Relaxed structures from a DFT study of atomic S adsorbed on α-cristobalite SiO2(101) with 4.9 single silanols per nm²

They can include metastable forms and reference structures, such as a clean host or a free molecule. Learned potentials proposed many of the starting structures, and made any amorphous part.

A slab (H16O64SSi32), relaxed in r2SCAN+rVV10 with the first 40 atoms held:
113
Lattice="12.8567 0 0 -2.0524 12.6918 0 0 0 25" pbc="T T F"
H 7.08 2.814 5
H 3.353 5.987 5
H -0.375 9.16 5
H 8.755 12.333 5
H 1.73 0.184 5.474
H 10.859 3.357 5.474
H 7.132 6.53 5.474
H 3.405 9.703 5.474
O 5.86 1.102 6.332
O 2.133 4.275 6.332
O 11.262 7.448 6.332
O 7.535 10.621 6.332
Si 6.589 2.542 6.355
Si 2.862 5.715 6.355
Si -0.866 8.888 6.355
Si 8.264 12.061 6.355
Si 2.254 0.294 6.843
O 9.267 0.518 6.773
Si 11.383 3.467 6.843
O 5.539 3.691 6.773
Si 7.656 6.64 6.843
O 1.812 6.864 6.773
Si 3.929 9.813 6.843
O 10.941 10.037 6.773
O 0 2.816 6.898
O 9.129 5.989 6.898
O 5.402 9.162 6.898
O 1.675 12.335 6.898
Si 5.232 0.017 7.345
O 2.383 1.84 7.29
Si 1.505 3.19 7.345
O 11.512 5.013 7.29
Si 10.634 6.363 7.345
O 7.785 8.186 7.29
Si 6.907 9.536 7.345
O 4.058 11.358 7.29
O 7.806 2.577 7.414
O 4.078 5.75 7.414
O 0.351 8.923 7.414
O 9.48 12.096 7.414
Si 9.107 1.716 7.854
O 10.407 2.672 7.855
Si 5.376 4.892 7.854
O 6.678 5.847 7.86
Si 1.647 8.063 7.851
O 2.954 9.016 7.866
Si 10.775 11.239 7.853
O -0.774 12.188 7.862
O 1.557 3.865 8.805
O 10.698 7.046 8.802
O 6.896 10.176 8.828
O 5.247 0.591 8.859
O 1.433 7.479 9.342
O 8.965 1.145 9.367
O 5.188 4.322 9.356
O 10.528 10.699 9.355
O 0.15 2.195 10.225
O 9.017 5.612 10.193
Si 9.986 6.898 10.232
O 5.504 8.423 10.209
O 1.6 11.646 10.208
Si 4.521 0.321 10.274
Si 0.911 3.621 10.254
Si 6.219 9.882 10.257
O 9.089 8.192 10.542
O 3.569 1.585 10.596
O -0.13 4.806 10.587
O 5.127 11.018 10.618
Si 9.523 1.619 10.817
O 9.726 3.219 10.85
Si 5.695 4.485 10.888
Si 1.894 7.691 10.878
Si 11.005 10.918 10.886
O 7.195 3.93 11.073
O 3.372 7.085 11.103
O -0.433 10.185 11.093
O 10.913 0.892 11.175
O -1.636 12.478 11.239
Si 8.719 4.423 11.251
O 5.742 6.042 11.327
Si 4.923 7.423 11.349
O 1.982 9.255 11.258
Si 12.486 1.185 11.385
O 2.091 3.647 11.363
O 11.123 6.772 11.377
O 7.344 9.943 11.409
Si 1.098 10.606 11.359
O 5.605 0.196 11.48
Si 3.366 2.719 11.734
Si -0.412 5.912 11.734
O 4.685 3.646 11.835
O 0.856 6.909 11.843
Si 8.724 9.191 11.759
O 9.917 10.271 11.893
O 8.406 1.358 11.972
Si 4.643 11.791 11.965
O -0.103 1.871 12.837
O 8.986 4.939 12.768
O 5.078 8.166 12.805
O 1.25 11.287 12.826
S 8.231 0.076 13.028
H 4.278 9.828 13.029
O 3.983 10.76 13.041
O 2.955 2.012 13.145
H 9.904 4.91 13.075
O -0.783 5.174 13.138
O 8.398 8.386 13.133
H 0.812 1.832 13.156
H 5.973 8.19 13.173
H 2.116 11.103 13.227
H 3.322 1.139 13.326
H -0.388 4.311 13.31
H 8.898 7.593 13.348
